Relaxed structures from a DFT study of interstitial Al at the Frank partial of interstitial type in Si (Fd-3m)

They can include metastable forms and reference structures, such as a clean host or a free molecule. Learned potentials proposed many of the starting structures, and made any amorphous part.

The defect in the dipole's cell (AlSi624, charge -1), relaxed in r2SCAN:
625
Lattice="20.0514 -20.3168 -0.0005 20.2121 20.3168 -0.0013 0 0 15.3992" pbc="T T T"
Si 25.351 -12.397 0.022
Si 18.635 -9.753 0.02
Si 14.105 -9.139 0.003
Si 20.886 -9.013 0.04
Si 14.132 -6.749 0.041
Si 25.56 6.777 0.039
Si 18.811 9.021 0.041
Si 25.599 9.169 0
Si 21.062 9.768 0.018
Si 14.344 12.397 0.024
Si 25.367 -10.054 0.06
Si 27.654 -9.528 0.104
Si 27.652 -7.147 0.122
Si 20.911 -6.663 0.08
Si 29.92 -6.577 0.138
Si 23.191 -5.984 0.101
Si 16.364 -5.886 0.068
Si 23.23 -3.61 0.141
Si 16.381 -3.508 0.12
Si 11.806 -2.799 0.119
Si 18.656 -2.736 0.13
Si 21.027 2.743 0.13
Si 23.298 3.523 0.121
Si 16.453 3.609 0.142
Si 23.33 5.902 0.066
Si 16.501 5.984 0.101
Si 9.776 6.561 0.133
Si 18.781 6.67 0.08
Si 12.042 7.142 0.121
Si 12.042 9.523 0.105
Si 14.328 10.054 0.061
Si 29.94 -4.185 0.186
Si 25.517 -2.911 0.17
Si 18.706 -0.365 0.195
Si 20.977 0.372 0.195
Si 14.168 2.901 0.17
Si 27.839 2.868 0.164
Si 9.756 4.165 0.178
Si 25.488 -0.498 0.289
Si 14.179 0.482 0.283
Si 11.921 -0.287 0.426
Si 27.733 0.27 0.467
Si 8.305 -1.339 1.47
Si 31.379 1.355 1.464
Si 6.018 -1.138 1.595
Si 33.666 1.149 1.597
Si 35.845 -1.946 1.738
Si 33.733 -1.113 1.664
Si 5.954 1.123 1.654
Si 3.844 1.953 1.738
Si 37.821 1.986 1.739
Si 22.093 18.346 1.73
Si 19.945 19.158 1.749
Si 19.753 -19.147 1.753
Si 17.55 -15.988 1.838
Si 6.404 -4.775 1.837
Si 8.519 -3.635 1.839
Si 31.17 3.651 1.837
Si 33.285 4.797 1.837
Si 22.143 16.004 1.833
Si 24.112 -16.063 1.869
Si 19.746 -15.201 1.855
Si 26.438 -13.254 1.946
Si 13.055 -13.19 1.864
Si 19.741 -12.869 1.899
Si 15.24 -12.218 1.887
Si 21.978 -12.146 1.92
Si 15.255 -9.858 1.925
Si 10.802 -9.557 1.888
Si 17.487 -9.012 1.948
Si 10.869 -7.185 1.885
Si 33.335 -4.739 1.903
Si 35.63 -4.247 1.869
Si 6.358 4.737 1.898
Si 28.83 7.207 1.879
Si 22.211 9.027 1.946
Si 28.9 9.582 1.883
Si 24.442 9.878 1.923
Si 17.718 12.153 1.921
Si 24.453 12.238 1.884
Si 19.953 12.882 1.897
Si 26.638 13.215 1.863
Si 13.256 13.252 1.949
Si 19.947 15.214 1.853
Si 28.74 -10.445 2.032
Si 22.001 -9.811 1.962
Si 24.278 -9.189 1.987
Si 31.005 -7.504 2.047
Si 24.301 -6.827 2.023
Si 17.509 -6.65 1.99
Si 26.583 -6.213 2.049
Si 12.977 -6.009 1.97
Si 19.772 -5.884 2.009
Si 12.975 -3.579 2.035
Si 19.922 5.893 2.008
Si 26.712 6.044 1.97
Si 13.111 6.209 2.049
Si 22.184 6.664 1.988
Si 15.392 6.829 2.023
Si 8.691 7.494 2.043
Si 15.418 9.191 1.988
Si 17.695 9.818 1.963
Si 10.957 10.436 2.035
Si 26.618 -3.807 2.086
Si 19.805 -3.521 2.051
Si 28.9 -3.174 2.143
Si 22.092 -2.797 2.07
Si 15.23 -2.723 2.052
Si 22.111 -0.422 2.128
Si 17.571 0.427 2.128
Si 24.435 2.729 2.057
Si 17.595 2.803 2.07
Si 10.792 3.158 2.138
Si 19.881 3.529 2.052
Si 26.665 3.621 2.092
Si 13.071 3.804 2.085
Si 15.308 -0.331 2.181
Si 24.372 0.335 2.185
Si 28.809 -0.74 2.442
Si 10.881 0.722 2.426
Si 8.83 -0.068 3.332
Si 30.856 0.079 3.329
Si 5.043 -1.933 3.543
Si 34.642 1.948 3.545
Si 32.528 -1.587 3.579
Si 2.888 -1.163 3.645
Si 36.798 1.175 3.644
Si 7.156 1.595 3.572
Si 20.763 -18.343 3.682
Si 36.842 -1.14 3.662
Si 2.848 1.151 3.664
Si 18.929 18.355 3.677
Si 20.824 -16 3.775
Si 23.041 -15.264 3.796
Si 16.448 -15.221 3.767
Si 23.07 -12.951 3.842
Si 16.408 -12.897 3.808
Si 18.625 -12.096 3.827
Si 11.946 -10.218 3.814
Si 9.72 -6.535 3.8
Si 5.199 -4.223 3.753
Si 9.744 -4.149 3.787
Si 32.247 -3.876 3.82
Si 7.443 3.88 3.819
Si 29.939 4.168 3.785
Si 34.489 4.239 3.753
Si 29.976 6.556 3.797
Si 32.096 7.736 3.792
Si 27.754 10.24 3.811
Si 21.067 12.11 3.826
Si 27.81 12.604 3.792
Si 23.283 12.914 3.805
Si 16.624 12.958 3.842
Si 23.241 15.237 3.764
Si 16.651 15.272 3.798
Si 18.868 16.011 3.773
Si 25.351 -12.396 3.872
Si 25.368 -10.054 3.91
Si 18.634 -9.755 3.869
Si 14.1 -9.146 3.853
Si 20.886 -9.012 3.89
Si 14.13 -6.754 3.892
Si 20.913 -6.662 3.93
Si 16.362 -5.889 3.918
Si 23.333 5.902 3.916
Si 18.781 6.67 3.93
Si 25.563 6.78 3.893
Si 18.811 9.021 3.891
Si 25.598 9.172 3.853
Si 21.061 9.768 3.867
Si 14.327 10.054 3.911
Si 14.344 12.397 3.874
Si 27.654 -9.526 3.953
Si 27.652 -7.145 3.97
Si 29.919 -6.569 3.986
Si 23.193 -5.98 3.951
Si 29.936 -4.174 4.032
Si 23.236 -3.605 3.991
Si 16.381 -3.51 3.97
Si 25.522 -2.899 4.018
Si 11.805 -2.8 3.97
Si 18.656 -2.737 3.98
Si 18.706 -0.366 4.045
Si 20.977 0.372 4.045
Si 21.025 2.743 3.983
Si 27.886 2.808 3.976
Si 14.166 2.9 4.02
Si 23.297 3.521 3.975
Si 16.451 3.609 3.991
Si 9.756 4.165 4.029
Si 16.501 5.984 3.951
Si 9.777 6.56 3.983
Si 12.042 7.141 3.972
Si 12.043 9.52 3.955
Si 25.508 -0.481 4.133
Si 14.178 0.481 4.133
Si 11.92 -0.288 4.276
Si 27.763 0.293 4.28
Si 8.305 -1.34 5.32
Si 31.381 1.354 5.32
Si 6.018 -1.138 5.445
Si 33.668 1.151 5.448
Si 33.732 -1.112 5.507
Si 5.958 1.123 5.503
Si 19.742 -19.146 5.598
Si 35.842 -1.944 5.587
Si 3.849 1.954 5.587
Si 37.806 1.984 5.58
Si 22.091 18.347 5.579
Si 19.943 19.158 5.598
Si 24.113 -16.062 5.718
Si 17.547 -15.99 5.685
Si 19.744 -15.202 5.703
Si 13.053 -13.196 5.713
Si 19.739 -12.87 5.748
Si 15.239 -12.22 5.736
Si 10.802 -9.558 5.738
Si 10.871 -7.186 5.734
Si 6.405 -4.776 5.687
Si 33.333 -4.733 5.748
Si 35.629 -4.246 5.719
Si 8.519 -3.635 5.689
Si 31.166 3.651 5.687
Si 6.359 4.738 5.748
Si 33.281 4.792 5.685
Si 28.824 7.211 5.731
Si 28.901 9.584 5.736
Si 24.451 12.242 5.734
Si 19.953 12.882 5.747
Si 26.639 13.213 5.713
Si 19.947 15.214 5.703
Si 22.143 16.004 5.683
Si 26.439 -13.254 5.795
Si 21.977 -12.146 5.769
Si 15.254 -9.861 5.774
Si 22.001 -9.811 5.811
Si 24.278 -9.188 5.836
Si 17.486 -9.013 5.797
Si 17.509 -6.651 5.839
Si 12.977 -6.009 5.82
Si 26.721 6.03 5.816
Si 22.185 6.664 5.837
Si 22.211 9.028 5.795
Si 15.418 9.191 5.838
Si 17.695 9.819 5.812
Si 24.439 9.884 5.772
Si 17.717 12.155 5.77
Si 13.256 13.257 5.797
Si 28.74 -10.444 5.881
Si 31.004 -7.502 5.893
Si 24.302 -6.826 5.872
Si 26.583 -6.21 5.898
Si 19.771 -5.884 5.858
Si 26.619 -3.803 5.934
Si 12.975 -3.579 5.884
Si 19.806 -3.521 5.9
Si 22.093 -2.797 5.918
Si 15.229 -2.724 5.901
Si 24.458 2.73 5.899
Si 17.592 2.803 5.919
Si 19.875 3.529 5.9
Si 26.711 3.594 5.883
Si 13.071 3.803 5.936
Si 19.922 5.893 5.858
Si 13.111 6.208 5.899
Si 15.392 6.829 5.873
Si 8.692 7.495 5.893
Si 10.957 10.438 5.883
Si 28.898 -3.158 5.988
Si 22.117 -0.421 5.975
Si 15.306 -0.331 6.03
Si 24.379 0.338 6.029
Si 17.569 0.427 5.976
Si 10.792 3.158 5.989
Si 28.807 -0.717 6.277
Si 10.881 0.722 6.276
Si 8.83 -0.068 7.182
Si 30.857 0.079 7.183
Si 5.042 -1.933 7.392
Si 32.53 -1.586 7.426
Si 7.156 1.595 7.424
Si 34.645 1.948 7.395
Si 20.762 -18.343 7.524
Si 2.887 -1.163 7.494
Si 36.842 -1.14 7.511
Si 2.847 1.151 7.509
Si 36.8 1.175 7.495
Si 18.929 18.355 7.527
Si 20.823 -16 7.622
Si 23.041 -15.264 7.646
Si 16.449 -15.22 7.614
Si 9.72 -6.534 7.649
Si 5.199 -4.223 7.602
Si 9.745 -4.148 7.636
Si 29.939 4.172 7.633
Si 34.49 4.24 7.6
Si 29.975 6.558 7.645
Si 32.096 7.735 7.64
Si 27.811 12.604 7.643
Si 23.241 15.238 7.614
Si 16.651 15.272 7.646
Si 18.868 16.012 7.623
Si 23.07 -12.951 7.69
Si 16.408 -12.897 7.656
Si 25.351 -12.396 7.721
Si 18.626 -12.096 7.676
Si 11.946 -10.218 7.664
Si 18.634 -9.754 7.718
Si 14.1 -9.147 7.702
Si 20.886 -9.012 7.739
Si 14.129 -6.755 7.741
Si 32.247 -3.874 7.669
Si 7.443 3.88 7.669
Si 25.561 6.782 7.731
Si 18.811 9.022 7.74
Si 25.598 9.173 7.696
Si 21.061 9.768 7.717
Si 27.754 10.24 7.662
Si 21.067 12.11 7.675
Si 14.344 12.399 7.722
Si 23.282 12.916 7.655
Si 16.624 12.958 7.692
Si 25.368 -10.054 7.758
Si 27.654 -9.526 7.802
Si 27.652 -7.145 7.818
Si 20.913 -6.662 7.779
Si 29.918 -6.566 7.83
Si 23.193 -5.979 7.799
Si 16.361 -5.889 7.767
Si 23.236 -3.604 7.84
Si 16.38 -3.51 7.819
Si 11.805 -2.799 7.819
Si 18.655 -2.737 7.829
Si 21.027 2.743 7.825
Si 27.883 2.814 7.813
Si 23.299 3.521 7.81
Si 16.451 3.609 7.842
Si 23.332 5.902 7.765
Si 16.501 5.984 7.801
Si 9.777 6.561 7.832
Si 18.781 6.671 7.779
Si 12.042 7.141 7.821
Si 12.043 9.521 7.803
Si 14.327 10.056 7.76
Si 29.936 -4.171 7.873
Si 25.522 -2.897 7.867
Si 18.705 -0.366 7.893
Si 20.975 0.372 7.889
Si 14.166 2.9 7.87
Si 9.756 4.165 7.878
Si 25.51 -0.478 7.982
Si 14.178 0.482 7.984
Si 11.921 -0.287 8.127
Si 27.765 0.302 8.123
Si 8.305 -1.339 9.169
Si 31.381 1.357 9.171
Si 6.017 -1.138 9.295
Si 33.668 1.15 9.296
Si 19.752 -19.146 9.445
Si 35.844 -1.945 9.436
Si 33.734 -1.112 9.354
Si 5.954 1.123 9.353
Si 3.844 1.954 9.436
Si 37.82 1.986 9.423
Si 22.092 18.347 9.429
Si 19.945 19.158 9.447
Si 17.55 -15.988 9.532
Si 6.404 -4.774 9.536
Si 8.519 -3.634 9.538
Si 31.171 3.655 9.532
Si 33.285 4.797 9.533
Si 22.143 16.004 9.533
Si 24.112 -16.063 9.568
Si 19.746 -15.201 9.552
Si 26.438 -13.254 9.645
Si 13.055 -13.191 9.563
Si 19.741 -12.869 9.596
Si 15.24 -12.218 9.585
Si 21.978 -12.146 9.618
Si 15.255 -9.858 9.624
Si 10.801 -9.555 9.587
Si 17.487 -9.012 9.646
Si 10.87 -7.184 9.584
Si 33.334 -4.734 9.596
Si 35.63 -4.246 9.569
Si 6.358 4.738 9.598
Si 28.83 7.212 9.581
Si 22.211 9.028 9.644
Si 28.901 9.584 9.588
Si 24.441 9.882 9.619
Si 17.718 12.154 9.619
Si 24.453 12.24 9.583
Si 19.953 12.882 9.597
Si 26.638 13.216 9.562
Si 13.256 13.256 9.646
Si 19.947 15.214 9.552
Si 28.74 -10.444 9.73
Si 22.001 -9.811 9.66
Si 24.278 -9.189 9.685
Si 31.004 -7.502 9.739
Si 24.301 -6.826 9.72
Si 17.509 -6.65 9.688
Si 26.583 -6.212 9.746
Si 12.977 -6.008 9.669
Si 19.771 -5.884 9.707
Si 12.975 -3.578 9.734
Si 19.805 -3.521 9.749
Si 24.44 2.733 9.742
Si 19.881 3.529 9.747
Si 26.669 3.634 9.679
Si 19.922 5.893 9.707
Si 26.712 6.053 9.661
Si 13.111 6.209 9.749
Si 22.184 6.664 9.685
Si 15.392 6.829 9.722
Si 8.692 7.494 9.742
Si 15.418 9.191 9.686
Si 17.695 9.818 9.662
Si 10.957 10.438 9.731
Si 26.618 -3.805 9.78
Si 28.9 -3.169 9.832
Si 22.09 -2.798 9.767
Si 15.23 -2.723 9.751
Si 22.107 -0.422 9.821
Si 17.571 0.427 9.826
Si 17.595 2.802 9.768
Si 10.792 3.158 9.839
Si 13.071 3.804 9.786
Si 15.308 -0.331 9.88
Si 24.366 0.338 9.87
Si 28.813 -0.725 10.12
Si 10.88 0.722 10.127
Si 8.829 -0.067 11.032
Si 30.865 0.069 11.025
Si 5.042 -1.933 11.242
Si 34.668 1.959 11.225
Si 32.537 -1.593 11.276
Si 2.887 -1.162 11.344
Si 36.817 1.176 11.337
Si 7.154 1.595 11.272
Si 20.76 -18.343 11.377
Si 36.844 -1.139 11.359
Si 2.846 1.152 11.361
Si 34.497 4.246 11.445
Si 18.931 18.355 11.377
Si 20.822 -16 11.473
Si 23.04 -15.264 11.495
Si 16.456 -15.216 11.463
Si 23.069 -12.951 11.54
Si 16.412 -12.893 11.504
Si 18.629 -12.095 11.525
Si 11.953 -10.204 11.513
Si 9.72 -6.532 11.498
Si 5.199 -4.223 11.452
Si 9.744 -4.147 11.486
Si 32.251 -3.881 11.521
Si 7.442 3.88 11.519
Si 29.947 4.194 11.477
Si 29.99 6.578 11.501
Si 32.105 7.754 11.49
Si 25.596 9.174 11.548
Si 27.752 10.246 11.51
Si 21.068 12.11 11.525
Si 27.81 12.608 11.491
Si 23.284 12.914 11.505
Si 16.625 12.956 11.541
Si 23.241 15.237 11.463
Si 16.653 15.27 11.495
Si 18.869 16.011 11.472
Si 25.351 -12.397 11.571
Si 25.367 -10.054 11.608
Si 18.635 -9.754 11.568
Si 14.105 -9.138 11.552
Si 20.885 -9.014 11.588
Si 14.133 -6.748 11.591
Si 20.91 -6.665 11.629
Si 23.189 -5.986 11.649
Si 16.364 -5.885 11.617
Si 27.838 2.853 11.622
Si 23.33 5.904 11.614
Si 18.781 6.67 11.629
Si 25.557 6.785 11.582
Si 18.811 9.021 11.59
Si 21.062 9.768 11.567
Si 14.328 10.054 11.609
Si 14.345 12.397 11.57
Si 27.654 -9.527 11.652
Si 27.651 -7.146 11.668
Si 29.919 -6.574 11.679
Si 29.939 -4.182 11.716
Si 23.226 -3.614 11.69
Si 16.382 -3.507 11.668
Si 25.511 -2.92 11.717
Si 11.805 -2.799 11.669
Si 18.657 -2.735 11.679
Si 18.707 -0.365 11.744
Si 20.979 0.373 11.742
Si 21.028 2.744 11.677
Si 14.168 2.9 11.72
Si 23.3 3.524 11.663
Si 16.453 3.609 11.691
Si 9.756 4.165 11.729
Si 16.501 5.984 11.65
Si 9.776 6.561 11.683
Si 12.042 7.142 11.67
Si 12.042 9.523 11.653
Si 25.455 -0.51 11.829
Si 14.179 0.482 11.833
Si 27.697 0.254 11.936
Si 11.921 -0.288 11.976
Si 8.304 -1.339 13.02
Si 31.508 1.351 13.001
Si 6.017 -1.138 13.145
Si 33.74 -1.129 13.207
Si 5.954 1.123 13.203
Si 33.785 1.136 13.156
Si 19.747 -19.146 13.298
Si 35.854 -1.954 13.286
Si 3.845 1.954 13.287
Si 37.812 1.986 13.28
Si 22.092 18.346 13.279
Si 19.944 19.158 13.298
Si 24.112 -16.063 13.418
Si 17.548 -15.987 13.384
Si 19.746 -15.201 13.403
Si 13.072 -13.159 13.411
Si 19.739 -12.869 13.447
Si 15.256 -12.204 13.435
Si 10.802 -9.551 13.435
Si 10.871 -7.181 13.433
Si 6.404 -4.774 13.387
Si 33.339 -4.742 13.446
Si 35.635 -4.254 13.419
Si 8.519 -3.635 13.388
Si 31.217 3.681 13.376
Si 6.357 4.738 13.447
Si 33.325 4.836 13.386
Si 28.822 7.224 13.425
Si 28.9 9.593 13.433
Si 24.453 12.239 13.434
Si 19.953 12.881 13.447
Si 26.638 13.215 13.413
Si 19.947 15.214 13.402
Si 22.143 16.004 13.383
Si 26.438 -13.254 13.495
Si 21.977 -12.147 13.469
Si 15.262 -9.848 13.474
Si 22 -9.812 13.511
Si 24.278 -9.191 13.536
Si 17.492 -9.007 13.497
Si 17.511 -6.646 13.538
Si 12.978 -6.006 13.519
Si 26.713 6.051 13.509
Si 22.184 6.664 13.537
Si 22.211 9.028 13.495
Si 15.418 9.192 13.537
Si 17.695 9.818 13.512
Si 24.441 9.88 13.472
Si 17.718 12.154 13.469
Si 13.258 13.25 13.495
Si 28.739 -10.444 13.581
Si 31.004 -7.501 13.592
Si 24.299 -6.829 13.572
Si 26.582 -6.218 13.598
Si 19.773 -5.882 13.557
Si 26.609 -3.815 13.634
Si 12.976 -3.577 13.584
Si 19.805 -3.52 13.6
Si 22.09 -2.798 13.619
Si 15.231 -2.722 13.601
Al 29.123 1.878 13.633
Si 24.435 2.731 13.598
Si 17.596 2.803 13.619
Si 19.882 3.53 13.599
Si 26.666 3.626 13.58
Si 13.071 3.804 13.635
Si 19.922 5.893 13.557
Si 13.111 6.21 13.599
Si 15.393 6.829 13.572
Si 8.691 7.495 13.592
Si 10.957 10.438 13.582
Si 28.901 -3.217 13.684
Si 22.11 -0.422 13.677
Si 15.309 -0.33 13.73
Si 24.368 0.336 13.736
Si 17.571 0.428 13.676
Si 10.792 3.158 13.688
Si 28.782 -0.76 14.002
Si 10.881 0.722 13.976
Si 8.829 -0.068 14.882
Si 30.882 0.062 14.858
Si 5.042 -1.933 15.092
Si 32.55 -1.614 15.133
Si 7.154 1.595 15.123
Si 34.675 1.961 15.12
Si 20.76 -18.343 15.228
Si 2.887 -1.162 15.194
Si 36.844 -1.141 15.212
Si 2.845 1.152 15.211
Si 36.823 1.175 15.203
Si 18.931 18.355 15.228
Si 20.822 -16 15.324
Si 23.04 -15.265 15.346
Si 16.457 -15.215 15.317
Si 9.72 -6.533 15.349
Si 5.199 -4.223 15.302
Si 9.745 -4.148 15.336
Si 29.939 4.206 15.344
Si 34.498 4.25 15.308
Si 29.992 6.591 15.333
Si 32.11 7.756 15.338
Si 27.81 12.606 15.342
Si 23.241 15.237 15.314
Si 16.653 15.269 15.349
Si 18.869 16.011 15.323
Si 23.069 -12.951 15.391
Si 16.412 -12.892 15.359
Si 18.629 -12.094 15.377
Si 11.952 -10.203 15.361
Si 32.253 -3.897 15.37
Si 7.442 3.88 15.369
Si 27.753 10.243 15.361
Si 21.068 12.109 15.375
Si 23.283 12.914 15.355
Si 16.625 12.955 15.393
